Relaxed structures: I41/amd Mo2N(001) on P63/mmc MoTe2(0001)

3 cells of Mo2N(001) on 5 of MoTe2(0001), with [110] along [1-100]; the film is strained by +2.1% and −1.8% in the plane and +0.0% along its normal. The learned potential PET-MAD placed the film on the substrate, for up to three pairs of terminations. DFT then relaxed up to 6 Å on each side of the interface, with the rest of the substrate held and the rest of the film rigid, and the same atoms of each slab alone.

The interface (56 Mo, 18 N and 40 Te atoms), relaxed in r2SCAN+rVV10:
114
Lattice="0 6.1415 0 -8.8645 -3.0708 0 0 0 51.2" pbc="T T F"
Te -7.097 -2.047 6.791
Te -5.324 1.024 6.791
Te -1.778 1.024 6.791
Te -3.551 4.094 6.791
Te -0.005 4.094 6.791
Mo -5.326 -1.023 8.58
Mo -7.099 2.048 8.58
Mo -3.553 2.048 8.58
Mo -0.007 2.048 8.58
Mo -1.78 5.119 8.58
Te -7.098 -2.047 10.374
Te -5.325 1.024 10.374
Te -1.779 1.024 10.374
Te -3.552 4.094 10.374
Te -0.006 4.094 10.374
Te -5.319 -1.024 13.852
Te -7.092 2.047 13.852
Te -3.546 2.047 13.852
Te 0 2.047 13.852
Te -1.773 5.118 13.852
Mo -7.092 -2.047 15.647
Mo -5.319 1.024 15.647
Mo -1.773 1.024 15.647
Mo -3.546 4.094 15.647
Mo 0 4.094 15.647
Te -5.319 -1.024 17.443
Te -7.092 2.047 17.443
Te -3.546 2.047 17.443
Te 0 2.047 17.443
Te -1.773 5.118 17.443
Te -7.092 -2.047 20.972
Te -5.319 1.024 20.972
Te -1.773 1.024 20.972
Te -3.546 4.094 20.972
Te 0 4.094 20.972
Mo -5.319 -1.024 22.767
Mo -7.092 2.047 22.767
Mo -3.546 2.047 22.767
Mo 0 2.047 22.767
Mo -1.773 5.118 22.767
Te -7.092 -2.047 24.562
Te -5.319 1.024 24.562
Te -1.773 1.024 24.562
Te -3.546 4.094 24.562
Te 0 4.094 24.562
Te -5.317 -1.044 28.026
Te -3.533 2.03 28.034
Te -1.733 5.089 28.044
Te -8.839 -1.068 28.065
Te -7.085 2.049 28.067
Mo -5.313 0.991 29.821
Mo -1.768 0.998 29.845
Mo -3.537 4.1 29.81
Mo -7.058 -2.043 29.882
Mo -8.837 0.97 29.856
Te -7.067 2.023 31.627
Te -3.579 2.074 31.582
Te -1.726 5.071 31.599
Te -5.237 -0.969 31.669
Te -0.042 1.999 31.683
N -2.645 0.542 34.22
N -8.554 0.566 34.267
N -5.605 3.59 34.256
Mo -7.071 -0.981 34.429
Mo -4.188 -0.971 34.433
Mo -7.074 2.075 34.435
Mo -4.055 2.095 34.37
Mo -1.107 2.061 34.426
Mo -1.232 5.135 34.369
Mo -8.564 -2.528 36.144
Mo -5.585 0.539 36.149
Mo -2.64 3.611 36.135
Mo -8.565 0.536 36.323
Mo -2.643 0.532 36.292
Mo -5.585 3.604 36.317
N -7.073 -0.998 36.443
N -4.122 2.074 36.449
N -1.155 5.143 36.45
Mo -4.114 -1.002 38.23
Mo -7.075 2.075 38.233
Mo -1.167 2.075 38.23
N -8.553 -2.538 38.281
N -5.592 0.533 38.284
N -2.639 3.603 38.273
Mo -7.071 -1.004 38.511
Mo -4.119 2.068 38.51
Mo -1.163 5.141 38.511
Mo -8.545 0.531 40.127
Mo -2.635 0.531 40.127
Mo -5.59 3.601 40.127
N -4.115 -1.005 40.314
N -7.07 2.066 40.314
N -1.16 2.066 40.314
Mo -8.549 -2.538 40.397
Mo -5.594 0.533 40.397
Mo -2.639 3.603 40.397
N -8.542 0.52 42.199
N -2.632 0.52 42.199
N -5.587 3.59 42.199
Mo -7.084 -1.001 42.318
Mo -4.129 2.069 42.318
Mo -1.174 5.14 42.318
Mo -4.127 -0.992 42.436
Mo -7.082 2.079 42.436
Mo -1.172 2.079 42.436
Mo -8.495 -2.591 44.149
Mo -5.54 0.48 44.149
Mo -2.585 3.55 44.149
Mo -8.59 0.594 44.19
Mo -2.68 0.594 44.19
Mo -5.635 3.664 44.19
N -7.128 -0.953 44.484
N -4.173 2.118 44.484
N -1.218 5.189 44.484

The strained slab of I41/amd Mo2N(001) alone (36 Mo and 18 N atoms), relaxed in r2SCAN+rVV10:
54
Lattice="0 6.1415 0 -8.8645 -3.0708 0 0 0 24" pbc="T T F"
N -8.501 0.467 6.81
N -2.591 0.467 6.81
N -5.546 3.538 6.81
Mo -7.025 -1.069 7.093
Mo -4.07 2.002 7.093
Mo -1.115 5.073 7.093
Mo -4.066 -1.072 7.175
Mo -7.02 1.999 7.175
Mo -1.111 1.999 7.175
Mo -8.497 -2.611 8.833
Mo -5.542 0.46 8.833
Mo -2.587 3.531 8.833
Mo -8.499 0.464 8.963
Mo -2.589 0.464 8.963
Mo -5.544 3.535 8.963
N -7.021 -1.074 9.101
N -4.066 1.997 9.101
N -1.111 5.067 9.101
Mo -4.066 -1.073 10.917
Mo -7.021 1.997 10.918
Mo -1.111 1.997 10.918
N -8.496 -2.612 10.971
N -5.542 0.459 10.971
N -2.587 3.53 10.971
Mo -7.023 -1.073 11.199
Mo -4.068 1.998 11.199
Mo -1.113 5.069 11.199
Mo -8.492 0.459 12.812
Mo -2.583 0.459 12.812
Mo -5.537 3.53 12.812
N -4.062 -1.077 13
N -7.017 1.994 13
N -1.107 1.994 13
Mo -8.496 -2.61 13.082
Mo -5.541 0.461 13.082
Mo -2.586 3.531 13.082
N -8.489 0.448 14.884
N -2.58 0.448 14.884
N -5.535 3.518 14.884
Mo -7.031 -1.073 15.003
Mo -4.076 1.998 15.003
Mo -1.121 5.068 15.003
Mo -4.074 -1.063 15.121
Mo -7.029 2.007 15.121
Mo -1.119 2.007 15.121
Mo -8.442 -2.663 16.834
Mo -5.487 0.408 16.834
Mo -2.532 3.479 16.834
Mo -8.537 0.522 16.876
Mo -2.627 0.522 16.876
Mo -5.582 3.592 16.876
N -7.075 -1.025 17.169
N -4.12 2.046 17.169
N -1.166 5.117 17.169
